Relaxed structures: LaY2Ni4Zn2

In LaY2Ni4Zn2, every Y atom was replaced by Gd or Lu. Each began in the structure of LaY2Ni4Zn2, and the atoms and the lattice relaxed within its symmetry.

LaLu2Ni4Zn2 (C2/m), relaxed in PBEsol (VASP):
{"group": "C2/m", "cell": {"a": 9.524, "b": 4.081, "c": 7.97, "beta": 97.17}, "sites": [["La", "2a", 0, 0, 0], ["Lu", "4i", 0.1273, 0.5, 0.3865], ["Ni", "4i", 0.0842, 0, 0.6268], ["Ni", "4i", 0.2342, 0.5, 0.0875], ["Zn", "4i", 0.1812, 0.5, 0.7708]]}
